Relaxed structures from a DFT study of Al on Hf's site in a stack of monoclinic HfO2(010) between W(110) electrodes with 5.6 more O per nm²

They can include metastable forms and reference structures, such as a clean host or a free molecule. Learned potentials proposed many of the starting structures, and made any amorphous part.

A periodic cell (AlHf55O124W75), relaxed in r2SCAN:
255
Lattice="10.59 0 0 -1.6816 10.0883 0 -0.566 0.2273 30.3975" pbc="T T T"
W 2.384 0.845 0.029
W 2.824 6.133 0
W 5.521 6.811 0.02
W 10.335 0.049 0.121
W 2.538 3.465 0.054
W 0.103 5.452 0.078
W 2.929 8.776 0.069
W 6.227 0.409 2.148
W 6.716 5.78 2.144
W 8.933 1.084 2.192
W 1.059 1.764 2.248
W 3.796 2.42 2.235
W 6.479 3.091 2.154
W 9.183 3.761 2.191
W 1.294 4.426 2.233
W 4.014 5.104 2.21
W 9.409 6.47 2.179
W 1.524 7.117 2.23
W 4.271 7.808 2.157
W 6.981 8.481 2.161
W -0.888 9.153 2.217
W 1.828 9.813 2.192
W 10.139 0.056 4.422
W 4.966 1.406 4.421
W 7.669 2.065 4.422
W -0.205 2.75 4.43
W 5.229 4.078 4.448
W 7.928 4.751 4.422
W 0.039 5.425 4.449
W 2.77 6.099 4.407
W 5.481 6.77 4.404
W 8.178 7.442 4.39
W 0.311 8.121 4.408
W 3.037 8.808 4.42
W 5.736 9.462 4.392
W 2.256 0.736 4.457
W 2.514 3.409 4.465
W 8.918 1.056 6.608
W 1.517 7.127 6.604
W 4.219 7.756 6.625
W 6.952 8.413 6.632
W -0.947 9.123 6.628
W 1.791 9.793 6.639
W 6.194 0.36 6.675
W 1.013 1.732 6.704
W 3.711 2.388 6.743
W 6.403 3.057 6.703
W 9.105 3.714 6.703
W 1.219 4.393 6.654
W 3.954 5.066 6.651
W 6.673 5.735 6.669
W 9.355 6.413 6.66
W 2.563 6.065 8.743
W 0.304 8.175 8.69
W 5.8 9.439 8.697
W 4.955 1.215 8.827
W -0.098 5.451 8.773
W 5.345 6.701 8.77
W 8.481 10.095 8.768
W 7.783 1.926 8.894
W 7.76 4.725 8.893
W 2.243 0.614 9.008
W -0.218 2.643 8.968
W 2.425 3.446 8.974
W 5.026 4.15 9.03
W 8.144 7.393 9.039
W 2.975 8.724 9.044
O 4.944 8.265 10.125
O 6.746 3.435 10.15
O 9.434 4.318 10.247
O -0.517 7.004 10.231
O 1.08 2.977 10.463
O 3.694 3.553 10.577
O 7.818 8.803 10.607
O 5.083 5.701 10.701
O 7.656 6.147 10.662
O 5.26 1.285 10.844
O 2.219 5.929 10.751
O 8.136 1.31 10.863
O 2.51 0.934 10.964
O 2.642 8.586 11.04
Hf 6.138 7.264 11.618
Hf 1.041 7.378 11.586
Hf 6.733 2.262 11.895
Al 1.704 2.232 12.006
Hf 3.516 5.04 12.044
Hf 9.395 0.102 12.078
Hf 4.11 0.167 12.144
Hf 8.779 5.131 12.085
O 6.086 9.048 12.703
O 1.871 3.878 12.784
O 7.15 4.038 12.778
O 0.785 9.009 12.789
O 0.329 1.357 12.89
O -0.395 6.348 12.939
O 4.846 6.429 13.116
O 2.2 6.402 13.215
O 7.482 6.479 13.205
O 5.572 1.334 13.304
O 8.183 1.401 13.341
O 2.888 1.471 13.344
O 9.698 3.891 13.432
O 4.471 3.877 13.467
O 3.393 9.034 13.638
O 8.669 9.049 13.551
Hf 0.801 4.963 14.137
Hf -0.182 10.067 14.207
Hf 6.04 5.03 14.25
Hf 5.137 10.009 14.296
Hf 9.532 2.273 14.698
Hf 3.402 7.292 14.679
Hf 8.7 7.331 14.697
Hf 4.246 2.25 14.758
O 0.702 3.264 15.31
O -0.157 8.33 15.31
O 5.167 8.283 15.344
O 5.997 3.297 15.379
O 0.122 0.845 15.738
O -0.683 5.875 15.719
O 1.966 5.858 15.7
O 7.273 5.888 15.725
O 2.783 0.806 15.759
O 8.074 0.812 15.788
O 4.624 5.85 15.776
O 5.438 0.837 15.852
O 8.61 3.282 16.14
O 3.298 3.288 16.175
O 2.482 8.285 16.199
O 7.781 8.309 16.184
Hf 1.559 2.196 16.835
Hf 0.724 7.23 16.807
Hf 6.855 2.197 16.872
Hf 6.024 7.231 16.866
Hf 3.295 5.017 17.264
Hf 8.609 5.017 17.25
Hf 2.438 10.031 17.279
Hf 7.739 10.055 17.267
O 1.55 3.939 17.916
O 6.87 3.946 17.94
O 0.686 8.968 17.918
O 5.998 8.98 17.933
O 0.25 1.314 18.277
O 5.551 1.329 18.334
O -0.587 6.366 18.271
O 4.711 6.373 18.305
O 2.891 1.329 18.382
O 8.192 1.331 18.405
O 2.057 6.378 18.365
O 7.363 6.376 18.379
O 4.182 3.928 18.749
O 9.475 3.92 18.736
O 3.328 8.98 18.783
O 8.606 8.981 18.781
Hf 0.61 4.955 19.4
Hf 5.911 4.952 19.424
Hf -0.23 10.001 19.41
Hf 5.071 10.009 19.433
Hf 4.151 2.186 19.863
Hf 9.445 2.2 19.879
Hf 3.31 7.238 19.864
Hf 8.605 7.244 19.871
O 0.589 3.219 20.501
O 5.875 3.229 20.534
O -0.245 8.269 20.509
O 5.052 8.274 20.527
O 2.714 0.762 20.881
O 8.005 0.771 20.919
O 1.867 5.831 20.859
O 7.158 5.841 20.891
O 0.055 0.789 20.992
O 5.358 0.789 20.997
O -0.779 5.824 20.951
O 4.518 5.835 20.968
O 3.192 3.216 21.307
O 8.487 3.225 21.321
O 2.381 8.263 21.349
O 7.688 8.264 21.378
Hf 1.475 2.134 22.015
Hf 6.766 2.146 22.037
Hf 0.64 7.185 22.002
Hf 5.936 7.211 22.027
Hf 3.208 4.952 22.407
Hf 8.501 4.967 22.435
Hf 2.385 9.996 22.45
Hf 7.658 9.999 22.474
O 1.47 3.879 23.067
O 6.769 3.882 23.116
O 0.623 8.914 23.127
O 5.914 8.931 23.154
O 0.166 1.239 23.542
O 2.817 1.28 23.486
O 5.471 1.269 23.534
O -0.678 6.349 23.466
O 1.989 6.335 23.491
O 4.635 6.35 23.489
O 8.1 1.274 23.561
O 7.279 6.336 23.56
O 4.115 3.889 23.85
O 9.384 3.86 23.856
O 3.26 8.916 23.947
O 8.506 8.916 24.004
Hf 0.528 4.921 24.525
Hf 5.836 4.942 24.559
Hf -0.324 9.891 24.575
Hf 4.96 9.926 24.641
Hf 3.984 2.185 25.013
Hf 3.263 7.157 25.045
Hf 9.285 2.167 25.059
Hf 8.522 7.181 25.124
O 0.389 3.215 25.636
O 5.613 3.312 25.763
O 4.927 8.242 25.847
O -0.393 8.261 25.845
O 1.856 5.751 25.941
O 2.519 0.776 25.954
O 7.802 0.779 26.094
O -0.809 5.761 26.056
O 4.484 5.786 26.132
O 7.136 5.759 26.05
O 5.145 0.884 26.305
O 2.923 3.21 26.34
O 8.175 3.25 26.328
O 2.239 8.29 26.402
O -0.222 0.853 26.485
O 7.464 8.251 26.576
Hf 0.731 6.982 27.144
Hf 6.547 2.307 27.225
Hf 5.931 6.941 27.219
Hf 1.198 2.312 27.27
Hf 1.992 9.979 27.438
Hf 7.332 9.964 27.635
Hf 3.422 4.703 27.682
Hf 8.795 4.743 27.68
O -0.59 3.122 28.267
O 2.254 1.007 28.446
O 2.348 6.318 28.406
O 1.84 3.769 28.481
O -0.324 5.933 28.484
O 7.402 0.972 28.62
O 4.713 2.993 28.565
O 7.582 6.28 28.61
O 0.935 8.542 28.617
O 7.231 3.664 28.676
O 4.987 5.733 28.688
O 5.828 8.326 28.829
O -1.926 8.98 28.996
O 3.327 10.157 29.044
W -0.646 2.938 30.249
W 4.468 1.712 30.341
W 7.461 4.985 30.341
W 7.691 7.628 30.278
W -0.253 8.41 30.31
W 5.252 9.773 30.278
W 7.306 2.295 30.374
W 4.695 4.32 30.353

A periodic cell (AlHf55O124W75), relaxed in r2SCAN:
255
Lattice="10.59 0 0 -1.6816 10.0883 0 -0.566 0.2273 30.3975" pbc="T T T"
W 2.895 6.199 0.005
W 5.603 6.875 0.037
W 2.454 0.905 0.053
W 2.608 3.531 0.071
W 0.179 5.522 0.098
W 2.998 8.841 0.086
W 10.405 0.11 0.152
W 6.324 0.482 2.171
W 9.025 1.158 2.231
W 3.888 2.496 2.242
W 6.578 3.17 2.18
W 9.272 3.834 2.217
W 4.106 5.185 2.22
W 6.812 5.862 2.173
W -1.091 6.546 2.213
W 4.369 7.888 2.173
W 7.071 8.553 2.202
W 1.916 9.886 2.214
W 1.143 1.836 2.28
W 1.376 4.506 2.253
W 1.61 7.193 2.257
W -0.807 9.223 2.253
W 5.078 1.493 4.42
W 5.339 4.173 4.442
W 2.88 6.192 4.421
W 5.582 6.859 4.443
W 3.14 8.893 4.439
W 10.227 0.144 4.487
W 2.347 0.816 4.466
W 7.778 2.157 4.463
W -0.117 2.834 4.472
W 2.62 3.508 4.462
W 8.036 4.852 4.468
W 0.135 5.512 4.481
W 8.284 7.544 4.454
W 0.41 8.212 4.465
W 5.844 9.557 4.455
W 1.648 7.21 6.649
W 1.949 9.912 6.645
W 6.307 0.467 6.722
W 1.12 1.826 6.675
W 3.832 2.489 6.654
W 6.534 3.171 6.702
W 1.361 4.491 6.665
W 4.079 5.154 6.684
W 6.811 5.849 6.685
W -1.107 6.52 6.742
W 4.358 7.862 6.664
W 7.064 8.543 6.74
W -0.828 9.209 6.726
W 9.005 1.151 6.759
W 9.229 3.823 6.75
W 0.128 5.553 8.831
W 5.497 6.89 8.82
W 0.569 8.245 8.772
W 10.295 0.163 8.907
W 2.364 0.794 8.86
W 5.01 1.544 8.913
W -0.135 2.841 8.941
W 2.516 3.449 8.95
W 5.185 4.218 8.861
W 2.711 6.066 8.86
W 3.158 8.819 8.911
W 5.76 9.624 8.916
W 7.631 2.159 8.988
W 7.902 4.826 9.011
W 8.188 7.481 9.037
O -0.426 7.113 10.181
O 4.843 8.291 10.244
O -0.782 4.427 10.269
O 8.087 8.943 10.492
O 7.737 0.844 10.644
O 5.097 5.535 10.592
O 2.025 8.624 10.645
O -0.18 1.526 10.66
O 7.545 3.511 10.694
O 7.773 6.2 10.709
O 2.337 0.658 10.825
O 2.419 6.141 10.838
O 5.052 1.273 10.917
O 2.126 3.364 11.123
Al 1.385 1.844 11.73
Hf 6.041 7.088 11.692
Hf 0.923 7.213 11.781
Hf 9.33 0.096 12.026
Hf 6.532 2.261 11.995
Hf 3.382 4.747 11.972
Hf 8.688 4.842 12.087
Hf 2.302 10.102 12.114
O 6.094 8.889 12.665
O 4.922 3.558 12.762
O 0.752 8.85 12.887
O -0.545 6.222 12.974
O 0.241 1.236 13.074
O 2.731 1.304 13.148
O 4.737 6.2 13.11
O 8.067 1.305 13.196
O -0.61 3.694 13.233
O 7.399 3.781 13.238
O 2.037 6.235 13.233
O 7.363 6.292 13.169
O 5.392 1.149 13.375
O 3.391 8.771 13.384
O 8.612 8.923 13.469
O 2.593 3.894 13.749
Hf 6.013 4.921 14.231
Hf 5.029 9.896 14.234
Hf -0.28 9.98 14.242
Hf 0.752 4.876 14.281
Hf 3.897 2.428 14.488
Hf 9.448 2.195 14.643
Hf 8.618 7.235 14.631
Hf 3.326 7.155 14.653
O 5.695 3.214 15.305
O -0.292 8.243 15.337
O 5.054 8.172 15.297
O 0.514 3.214 15.444
O 0.036 0.772 15.741
O 2.705 0.812 15.659
O 8.023 0.761 15.673
O -0.737 5.769 15.687
O 7.201 5.821 15.688
O 4.545 5.744 15.754
O 1.905 5.821 15.777
O 5.457 0.643 15.858
O 8.432 3.243 16.023
O 7.68 8.244 16.12
O 2.382 8.259 16.093
O 3.224 3.183 16.247
Hf 6.717 2.122 16.752
Hf 0.656 7.196 16.819
Hf 5.954 7.168 16.827
Hf 1.491 2.136 16.866
Hf 8.525 4.923 17.222
Hf 2.4 10.009 17.202
Hf 7.658 9.986 17.23
Hf 3.236 4.941 17.277
O 1.496 3.883 17.95
O 6.764 3.887 17.87
O 0.63 8.936 17.887
O 5.931 8.92 17.892
O 0.178 1.259 18.289
O 5.474 1.315 18.31
O 8.114 1.281 18.337
O -0.655 6.309 18.253
O 4.655 6.325 18.284
O 7.308 6.309 18.346
O 2.833 1.269 18.367
O 1.997 6.342 18.375
O 9.411 3.857 18.7
O 3.281 8.943 18.723
O 8.556 8.925 18.741
O 4.121 3.895 18.782
Hf 0.552 4.924 19.401
Hf 5.867 4.904 19.398
Hf -0.276 9.958 19.395
Hf 5.013 9.987 19.382
Hf 4.104 2.139 19.846
Hf 9.388 2.141 19.847
Hf 3.269 7.215 19.838
Hf 8.555 7.198 19.84
O 0.524 3.185 20.498
O 5.842 3.191 20.518
O -0.288 8.227 20.486
O 5.012 8.258 20.498
O 2.67 0.735 20.872
O 7.967 0.747 20.881
O -0.821 5.794 20.942
O 1.825 5.802 20.858
O 7.118 5.815 20.869
O 0.017 0.752 20.985
O 5.323 0.755 20.979
O 4.482 5.819 20.954
O 3.16 3.186 21.308
O 8.459 3.197 21.308
O 2.347 8.245 21.33
O 7.657 8.24 21.358
Hf 1.44 2.121 22.001
Hf 6.741 2.128 22.015
Hf 0.612 7.169 21.987
Hf 5.905 7.2 21.997
Hf 3.184 4.933 22.394
Hf 8.474 4.94 22.424
Hf 2.361 9.977 22.441
Hf 7.637 9.975 22.463
O 1.446 3.867 23.061
O 6.746 3.867 23.102
O 0.606 8.901 23.118
O 5.894 8.921 23.139
O 0.151 1.235 23.542
O 2.803 1.267 23.488
O 5.456 1.264 23.523
O -0.693 6.34 23.46
O 1.977 6.327 23.486
O 4.621 6.346 23.479
O 7.267 6.325 23.547
O 8.09 1.263 23.555
O 4.104 3.891 23.852
O 9.369 3.86 23.863
O 3.256 8.914 23.941
O 8.506 8.911 23.993
Hf 0.526 4.926 24.522
Hf 5.834 4.949 24.549
Hf -0.322 9.899 24.57
Hf 4.961 9.935 24.633
Hf 3.993 2.187 25.003
Hf 3.267 7.158 25.035
Hf 9.289 2.167 25.057
Hf 8.53 7.176 25.108
O 0.4 3.221 25.635
O 5.639 3.314 25.751
O 4.94 8.248 25.839
O -0.382 8.267 25.837
O 1.861 5.769 25.939
O 2.528 0.786 25.961
O 7.142 5.777 26.046
O 7.816 0.783 26.094
O -0.796 5.772 26.064
O 4.5 5.798 26.135
O 5.165 0.901 26.307
O 2.953 3.226 26.352
O 8.208 3.257 26.361
O 2.261 8.311 26.404
O -0.201 0.875 26.499
O 7.489 8.27 26.573
Hf 0.754 7.009 27.142
Hf 6.568 2.336 27.237
Hf 5.956 6.971 27.214
Hf 1.233 2.339 27.268
Hf 2.018 10.005 27.444
Hf 7.355 9.975 27.638
Hf 3.467 4.723 27.696
Hf 8.836 4.767 27.7
O -0.539 3.161 28.296
O 2.391 6.35 28.416
O 2.288 1.047 28.463
O 1.887 3.791 28.497
O -0.278 5.961 28.496
O 7.467 1.026 28.635
O 4.765 3.052 28.57
O 7.635 6.323 28.625
O 0.975 8.572 28.625
O 7.277 3.703 28.704
O 5.024 5.79 28.7
O 5.894 8.386 28.83
O -1.871 9.048 29.013
O 3.362 10.224 29.049
W -0.574 3.002 30.276
W 7.758 7.683 30.294
W -0.18 8.483 30.333
W 5.351 9.83 30.306
W 4.556 1.775 30.361
W 7.381 2.35 30.391
W 4.773 4.387 30.368
W 7.532 5.046 30.367
